Relaxed structures from a DFT study of Co on Si's site at the Frank partial of interstitial type in Si (Fd-3m)

They can include metastable forms and reference structures, such as a clean host or a free molecule. Learned potentials proposed many of the starting structures, and made any amorphous part.

The defect in the perfect supercell (CoSi575, charge -2), relaxed in r2SCAN:
576
Lattice="20.0042 -18.8602 0 20.0042 18.8602 0 0 0 15.3993" pbc="T T T"
Si 20.006 -16.502 0
Si 22.227 -15.716 -0.001
Si 15.555 -13.368 0
Si 22.224 -13.359 -0.002
Si 17.777 -12.578 -0.001
Si 11.112 -10.224 0
Si 17.777 -10.219 -0.001
Si 13.334 -9.434 -0.001
Si 13.334 -7.075 -0.001
Si 19.998 -7.072 -0.001
Si 8.892 -6.289 0
Si 22.221 -6.289 -0.001
Si 8.893 -3.93 -0.001
Si 22.226 -3.931 -0.001
Si 35.585 -3.926 0.001
Si 4.452 -3.143 0.002
Si 11.114 -3.14 -0.001
Si 4.45 -0.785 0
Si 17.778 -0.78 -0.001
Si 24.45 -0.793 0
Si 37.796 -0.785 0.003
Si 0.007 0.002 0.002
Si 6.671 0.005 -0.001
Si 20.003 0.002 -0.001
Si 26.676 -0.013 -0.001
Si 26.673 2.345 0.001
Si 20.001 2.36 0.001
Si 22.226 3.142 0.001
Si 28.899 3.125 -0.001
Si 35.56 3.132 0
Si 15.553 3.157 0
Si 15.55 5.516 -0.001
Si 22.225 5.5 0.002
Si 28.896 5.485 0.001
Si 17.776 6.296 0
Si 24.45 6.282 0.002
Si 31.117 6.277 0.001
Si 24.45 8.64 0.002
Si 20.003 9.432 0.002
Si 26.674 9.424 0.002
Si 20.014 11.789 0.004
Si 26.675 11.783 0.001
Si 15.583 12.574 0.014
Si 22.235 12.573 0.004
Si 22.235 14.931 0.003
Si 17.801 15.72 0.002
Si 32.227 -6.287 1.828
Si 18.891 -15.719 1.925
Si 18.89 -13.362 1.924
Si 25.561 -13.354 1.921
Si 14.444 -12.581 1.925
Si 21.111 -12.574 1.923
Si 14.444 -10.221 1.924
Si 21.11 -10.216 1.924
Si 27.783 -10.206 1.915
Si 16.665 -9.432 1.924
Si 23.332 -9.43 1.923
Si 30.007 -9.416 1.909
Si 10.003 -7.077 1.924
Si 16.665 -7.073 1.924
Si 23.331 -7.072 1.927
Si 29.994 -7.059 1.879
Si 12.223 -6.287 1.923
Si 18.887 -6.285 1.924
Si 25.554 -6.295 1.918
Si 5.562 -3.931 1.927
Si 12.224 -3.928 1.923
Si 18.889 -3.926 1.924
Si 25.564 -3.939 1.922
Si 32.221 -3.942 1.92
Si 27.793 -3.165 1.909
Si 34.445 -3.157 1.918
Si 7.783 -3.142 1.925
Si 14.446 -3.139 1.923
Si 21.114 -3.143 1.923
Si 1.117 -0.785 1.927
Si 7.782 -0.783 1.924
Si 14.445 -0.78 1.923
Si 21.114 -0.785 1.925
Si 27.789 -0.808 1.92
Si 34.455 -0.8 1.924
Si 3.338 0.002 1.925
Si 10.003 0.008 1.923
Si 16.667 0.009 1.924
Si 23.339 -0.004 1.924
Si 30.022 -0.047 1.904
Si 36.675 -0.006 1.926
Si 30.014 2.321 1.915
Si 3.336 2.36 1.924
Si 10.001 2.367 1.921
Si 16.665 2.368 1.925
Si 23.337 2.354 1.926
Si 36.674 2.351 1.926
Si 5.557 3.148 1.923
Si 18.889 3.149 1.925
Si 25.563 3.135 1.926
Si 32.229 3.127 1.923
Si 12.222 3.162 1.92
Si 12.216 5.523 1.914
Si 18.888 5.508 1.925
Si 25.561 5.493 1.927
Si 32.228 5.487 1.924
Si 7.778 6.296 1.92
Si 14.431 6.333 1.907
Si 21.113 6.287 1.927
Si 27.785 6.275 1.926
Si 21.114 8.645 1.928
Si 27.784 8.635 1.926
Si 14.414 8.706 1.885
Si 16.657 9.44 1.918
Si 23.339 9.427 1.928
Si 30.006 9.424 1.925
Si 16.692 11.793 1.94
Si 23.343 11.785 1.93
Si 18.909 12.578 1.932
Si 25.566 12.57 1.928
Si 18.903 14.934 1.93
Si 21.124 15.718 1.929
Si 20.005 -16.504 3.85
Si 22.227 -15.716 3.849
Si 15.556 -13.365 3.85
Si 22.226 -13.358 3.848
Si 17.778 -12.576 3.849
Si 24.448 -12.571 3.847
Si 11.112 -10.225 3.85
Si 17.777 -10.218 3.849
Si 24.449 -10.213 3.846
Si 13.333 -9.434 3.849
Si 19.999 -9.43 3.848
Si 26.673 -9.428 3.844
Si 13.333 -7.075 3.848
Si 19.997 -7.071 3.85
Si 26.674 -7.07 3.842
Si 8.893 -6.289 3.85
Si 15.553 -6.285 3.848
Si 22.22 -6.288 3.85
Si 28.904 -6.294 3.831
Si 8.894 -3.93 3.849
Si 15.556 -3.926 3.848
Si 22.226 -3.93 3.848
Si 28.893 -3.938 3.846
Si 35.562 -3.93 3.847
Si 31.118 -3.157 3.849
Si 11.115 -3.14 3.848
Si 17.778 -3.137 3.849
Si 24.452 -3.15 3.846
Si 11.114 -0.78 3.848
Si 24.452 -0.792 3.849
Si 31.12 -0.802 3.849
Si 6.671 0.003 3.849
Si 13.335 0.011 3.847
Si 20.002 0.004 3.85
Si 26.679 -0.014 3.845
Si 33.342 -0.012 3.849
Si 26.675 2.344 3.849
Si 6.669 2.362 3.848
Si 13.331 2.371 3.846
Si 28.902 3.119 3.843
Si 8.89 3.151 3.847
Si 15.55 3.168 3.844
Si 8.888 5.509 3.846
Si 15.543 5.533 3.838
Si 28.898 5.481 3.847
Si 11.11 6.3 3.846
Si 17.774 6.297 3.849
Si 31.117 6.276 3.85
Si 11.104 8.657 3.84
Si 17.77 8.654 3.848
Si 13.327 9.446 3.841
Si 13.319 11.798 3.806
Si 15.547 12.575 3.846
Si 4.451 -3.144 3.852
Si 4.449 -0.785 3.85
Si 17.777 -0.777 3.851
Si 37.788 -0.788 3.851
Si 0.002 -0.001 3.85
Si 33.341 2.346 3.85
Si 20 2.362 3.851
Si 22.226 3.142 3.851
Si 35.562 3.137 3.85
Si 22.224 5.5 3.853
Si 24.45 6.281 3.853
Si 24.449 8.639 3.853
Si 19.998 9.432 3.851
Si 26.674 9.422 3.852
Si 20.01 11.789 3.859
Si 26.677 11.781 3.852
Si 22.233 12.573 3.856
Si 22.233 14.931 3.853
Si 17.782 15.715 3.851
Si 18.892 -15.719 5.775
Si 18.891 -13.361 5.774
Si 25.56 -13.355 5.772
Si 14.445 -12.579 5.775
Si 21.113 -12.573 5.773
Si 14.444 -10.22 5.774
Si 21.113 -10.215 5.772
Si 27.781 -10.21 5.773
Si 16.665 -9.431 5.773
Si 23.336 -9.429 5.772
Si 30.005 -9.424 5.773
Si 10.003 -7.077 5.775
Si 16.662 -7.072 5.773
Si 23.338 -7.071 5.772
Si 30.002 -7.067 5.773
Si 12.224 -6.287 5.774
Si 18.883 -6.285 5.772
Si 25.565 -6.291 5.772
Si 32.23 -6.29 5.778
Si 5.563 -3.931 5.775
Si 12.225 -3.927 5.773
Si 18.89 -3.926 5.773
Si 25.561 -3.934 5.774
Si 32.227 -3.936 5.777
Si 27.786 -3.154 5.775
Si 7.783 -3.142 5.774
Si 14.446 -3.137 5.773
Si 21.114 -3.143 5.773
Si 34.45 -3.15 5.777
Si 1.114 -0.786 5.775
Si 7.782 -0.783 5.774
Si 14.444 -0.777 5.773
Si 21.115 -0.784 5.774
Si 27.785 -0.797 5.775
Si 34.453 -0.793 5.777
Si 3.336 0.001 5.774
Si 10.003 0.006 5.773
Si 16.664 0.018 5.774
Si 23.341 -0.004 5.774
Si 30.009 -0.014 5.776
Si 36.675 -0.004 5.776
Si 30.008 2.342 5.777
Si 3.335 2.359 5.774
Si 10.001 2.365 5.773
Si 16.659 2.381 5.775
Si 23.339 2.354 5.776
Si 36.674 2.353 5.776
Si 5.557 3.147 5.773
Si 25.565 3.133 5.776
Si 32.23 3.132 5.776
Si 12.222 3.156 5.773
Si 18.887 3.152 5.775
Si 12.218 5.514 5.774
Si 18.884 5.51 5.777
Si 25.563 5.491 5.777
Si 32.228 5.49 5.776
Si 7.778 6.293 5.772
Si 14.439 6.306 5.775
Si 21.111 6.288 5.777
Si 27.788 6.269 5.776
Si 21.109 8.645 5.777
Si 27.786 8.63 5.776
Si 14.434 8.664 5.777
Si 16.661 9.436 5.777
Si 23.336 9.427 5.777
Si 30.006 9.423 5.775
Si 16.657 11.792 5.779
Si 23.346 11.785 5.778
Si 18.886 12.574 5.778
Si 25.568 12.57 5.776
Si 18.893 14.931 5.777
Si 21.117 15.716 5.776
Si 20.004 -16.504 7.699
Si 22.227 -15.716 7.699
Si 15.556 -13.365 7.7
Si 22.225 -13.358 7.698
Si 17.778 -12.576 7.699
Si 24.448 -12.571 7.698
Si 11.112 -10.225 7.701
Si 17.777 -10.218 7.697
Si 24.448 -10.213 7.698
Si 13.333 -9.434 7.699
Si 19.998 -9.43 7.696
Si 26.672 -9.428 7.701
Si 13.333 -7.075 7.699
Si 19.996 -7.071 7.694
Si 26.673 -7.071 7.702
Si 8.894 -6.289 7.7
Si 15.554 -6.285 7.698
Si 22.218 -6.288 7.694
Si 28.902 -6.294 7.713
Si 8.894 -3.93 7.699
Si 15.556 -3.926 7.697
Si 22.226 -3.93 7.698
Si 28.893 -3.938 7.704
Si 35.561 -3.93 7.707
Si 31.118 -3.157 7.705
Si 4.451 -3.144 7.699
Si 11.115 -3.14 7.698
Si 17.778 -3.137 7.697
Si 24.451 -3.149 7.701
Si 4.449 -0.785 7.699
Si 11.114 -0.78 7.699
Si 17.777 -0.777 7.696
Si 24.452 -0.792 7.701
Si 31.119 -0.802 7.704
Si 37.787 -0.788 7.701
Si 0.001 -0.001 7.7
Si 6.671 0.003 7.698
Si 13.335 0.011 7.699
Si 20.003 0.004 7.698
Si 26.679 -0.013 7.705
Si 33.341 -0.012 7.704
Si 26.675 2.345 7.703
Si 33.34 2.346 7.702
Si 6.669 2.361 7.698
Si 13.331 2.371 7.701
Si 20 2.362 7.7
Si 22.226 3.142 7.7
Si 28.902 3.119 7.709
Si 35.561 3.137 7.701
Si 8.89 3.151 7.698
Si 15.55 3.169 7.705
Si 8.888 5.509 7.7
Si 15.542 5.533 7.713
Si 22.225 5.5 7.701
Si 28.898 5.481 7.705
Si 11.109 6.3 7.701
Si 17.773 6.298 7.704
Si 24.45 6.281 7.701
Si 31.118 6.276 7.702
Si 24.449 8.639 7.701
Si 11.103 8.657 7.707
Si 17.769 8.655 7.707
Si 13.326 9.446 7.712
Si 19.997 9.433 7.704
Si 26.674 9.422 7.7
Si 20.007 11.789 7.699
Si 26.678 11.781 7.7
Si 15.545 12.575 7.711
Si 22.231 12.573 7.699
Si 22.233 14.931 7.699
Si 17.781 15.715 7.703
Si 13.317 11.799 7.751
Si 18.891 -15.72 9.624
Si 18.89 -13.362 9.623
Si 25.56 -13.355 9.623
Si 14.444 -12.58 9.625
Si 21.111 -12.574 9.623
Si 14.444 -10.221 9.624
Si 21.11 -10.216 9.621
Si 27.782 -10.207 9.63
Si 16.665 -9.432 9.623
Si 23.331 -9.43 9.622
Si 30.005 -9.416 9.637
Si 10.003 -7.077 9.625
Si 16.665 -7.073 9.622
Si 23.328 -7.072 9.617
Si 12.223 -6.287 9.624
Si 18.887 -6.285 9.621
Si 25.549 -6.295 9.624
Si 5.562 -3.931 9.624
Si 12.224 -3.928 9.623
Si 18.889 -3.925 9.622
Si 25.563 -3.938 9.626
Si 32.22 -3.942 9.634
Si 27.792 -3.165 9.639
Si 34.445 -3.158 9.636
Si 7.783 -3.142 9.623
Si 14.446 -3.139 9.623
Si 21.114 -3.144 9.623
Si 1.117 -0.785 9.624
Si 7.782 -0.783 9.623
Si 14.445 -0.779 9.623
Si 21.114 -0.785 9.623
Si 27.789 -0.808 9.631
Si 34.454 -0.8 9.629
Si 3.338 0.002 9.624
Si 10.003 0.008 9.623
Si 16.667 0.009 9.623
Si 23.339 -0.004 9.625
Si 30.021 -0.047 9.649
Si 36.675 -0.006 9.627
Si 30.014 2.321 9.637
Si 3.336 2.359 9.623
Si 10.001 2.367 9.624
Si 16.665 2.369 9.624
Si 23.338 2.354 9.625
Si 36.674 2.351 9.625
Si 5.557 3.148 9.623
Si 18.889 3.15 9.625
Si 25.563 3.135 9.627
Si 32.229 3.127 9.63
Si 12.222 3.161 9.626
Si 12.216 5.522 9.633
Si 18.888 5.508 9.627
Si 25.561 5.493 9.626
Si 32.228 5.487 9.627
Si 7.778 6.296 9.625
Si 14.43 6.334 9.644
Si 21.113 6.287 9.626
Si 27.785 6.275 9.627
Si 21.114 8.645 9.627
Si 27.785 8.635 9.626
Si 16.655 9.441 9.637
Si 23.339 9.427 9.626
Si 30.006 9.424 9.625
Si 16.684 11.794 9.621
Si 23.343 11.785 9.624
Si 18.904 12.578 9.626
Si 25.566 12.57 9.624
Si 18.903 14.934 9.624
Si 21.124 15.718 9.624
Si 29.99 -7.06 9.665
Si 32.222 -6.287 9.729
Si 14.413 8.706 9.668
Si 20.006 -16.502 11.549
Si 22.227 -15.716 11.548
Si 15.555 -13.368 11.549
Si 22.224 -13.359 11.547
Si 17.777 -12.578 11.549
Si 24.444 -12.573 11.548
Si 17.777 -10.219 11.547
Si 24.443 -10.216 11.546
Si 13.334 -9.434 11.549
Si 19.998 -9.431 11.547
Si 13.334 -7.075 11.549
Si 19.998 -7.072 11.546
Si 26.664 -7.073 11.544
Si 8.892 -6.288 11.549
Si 15.556 -6.286 11.548
Si 22.221 -6.289 11.546
Si 8.893 -3.93 11.549
Si 15.556 -3.927 11.547
Si 22.226 -3.931 11.548
Si 4.452 -3.143 11.549
Si 11.114 -3.14 11.548
Si 17.779 -3.139 11.547
Si 4.449 -0.785 11.549
Si 11.113 -0.781 11.548
Si 17.778 -0.78 11.548
Si 24.45 -0.793 11.55
Si 37.795 -0.785 11.55
Si 0.007 0.002 11.549
Si 6.671 0.004 11.548
Si 13.334 0.009 11.548
Si 20.003 0.002 11.549
Si 6.669 2.362 11.548
Si 13.332 2.368 11.549
Si 20.001 2.361 11.55
Si 8.89 3.155 11.548
Si 15.553 3.157 11.548
Si 26.675 11.783 11.55
Si 15.573 12.576 11.549
Si 22.236 12.573 11.55
Si 22.235 14.931 11.549
Si 11.112 -10.224 11.55
Si 26.66 -9.428 11.553
Si 28.892 -6.337 11.625
Si 28.898 -3.981 11.558
Si 35.586 -3.925 11.554
Si 31.145 -3.253 11.605
Si 24.451 -3.151 11.55
Si 31.132 -0.867 11.58
Si 26.676 -0.013 11.552
Si 33.337 -0.027 11.555
Si 26.673 2.345 11.551
Si 33.339 2.336 11.554
Si 22.226 3.142 11.55
Si 28.899 3.125 11.553
Si 35.56 3.132 11.551
Si 8.888 5.513 11.552
Si 15.55 5.516 11.552
Si 22.225 5.5 11.551
Si 28.896 5.485 11.552
Si 11.106 6.318 11.555
Si 17.776 6.296 11.552
Si 24.45 6.282 11.551
Si 31.117 6.277 11.551
Si 24.45 8.64 11.551
Si 11.091 8.679 11.584
Si 17.776 8.654 11.556
Si 20.003 9.432 11.552
Si 26.674 9.424 11.55
Si 13.296 9.525 11.61
Si 20.014 11.789 11.551
Si 17.801 15.721 11.552
Si 13.313 11.907 11.752
Si 18.894 -15.717 13.474
Si 18.891 -13.36 13.473
Si 25.557 -13.36 13.472
Si 14.445 -12.581 13.475
Si 21.112 -12.573 13.473
Si 14.444 -10.222 13.474
Si 21.111 -10.215 13.472
Si 27.785 -10.208 13.472
Si 16.666 -9.432 13.473
Si 23.332 -9.43 13.472
Si 29.966 -9.329 13.472
Si 10.002 -7.076 13.474
Si 16.666 -7.073 13.473
Si 23.331 -7.072 13.472
Si 30.219 -6.982 13.46
Si 12.223 -6.287 13.473
Si 18.888 -6.286 13.472
Si 25.554 -6.298 13.473
Co 33.949 -5.681 13.477
Si 32.318 -4.163 13.478
Si 5.561 -3.93 13.475
Si 12.224 -3.928 13.473
Si 18.89 -3.927 13.473
Si 25.564 -3.939 13.474
Si 27.794 -3.165 13.474
Si 7.782 -3.142 13.474
Si 14.446 -3.139 13.473
Si 21.114 -3.144 13.473
Si 34.46 -3.145 13.476
Si 1.117 -0.785 13.475
Si 7.781 -0.783 13.473
Si 14.445 -0.78 13.473
Si 21.114 -0.786 13.474
Si 27.786 -0.808 13.475
Si 34.467 -0.788 13.476
Si 3.337 0 13.474
Si 10.002 0.007 13.473
Si 16.667 0.009 13.473
Si 23.339 -0.004 13.474
Si 30.013 -0.032 13.476
Si 36.686 -0.002 13.476
Si 30.011 2.331 13.476
Si 3.334 2.356 13.473
Si 10 2.365 13.473
Si 16.665 2.368 13.474
Si 23.338 2.354 13.475
Si 36.678 2.355 13.475
Si 5.553 3.144 13.473
Si 18.89 3.148 13.475
Si 25.562 3.135 13.476
Si 32.228 3.129 13.476
Si 12.221 3.157 13.473
Si 12.216 5.515 13.473
Si 18.889 5.506 13.476
Si 25.561 5.493 13.476
Si 32.228 5.489 13.475
Si 7.768 6.297 13.472
Si 14.439 6.302 13.475
Si 21.114 6.287 13.476
Si 27.785 6.276 13.476
Si 21.115 8.645 13.477
Si 27.784 8.635 13.475
Si 14.431 8.658 13.476
Si 16.656 9.44 13.477
Si 23.339 9.428 13.476
Si 30.006 9.425 13.475
Si 16.69 11.798 13.478
Si 23.344 11.786 13.476
Si 18.912 12.579 13.477
Si 25.566 12.571 13.475
Si 18.909 14.934 13.476
Si 21.127 15.718 13.476
Si 13.331 11.909 15.213
Si 28.905 -6.337 15.312
Si 31.146 -3.251 15.349
Si 13.298 9.526 15.342
Si 24.445 -12.572 15.396
Si 24.444 -10.215 15.398
Si 19.998 -9.431 15.398
Si 26.662 -9.427 15.391
Si 26.673 -7.072 15.397
Si 15.555 -6.286 15.398
Si 28.901 -3.981 15.39
Si 15.556 -3.927 15.397
Si 24.451 -3.151 15.397
Si 17.779 -3.139 15.398
Si 31.133 -0.866 15.373
Si 11.113 -0.781 15.397
Si 13.334 0.008 15.398
Si 33.338 -0.026 15.398
Si 33.339 2.336 15.398
Si 6.669 2.363 15.397
Si 13.332 2.368 15.397
Si 8.89 3.156 15.396
Si 8.889 5.514 15.392
Si 11.106 6.321 15.39
Si 11.092 8.682 15.361
Si 17.777 8.654 15.397
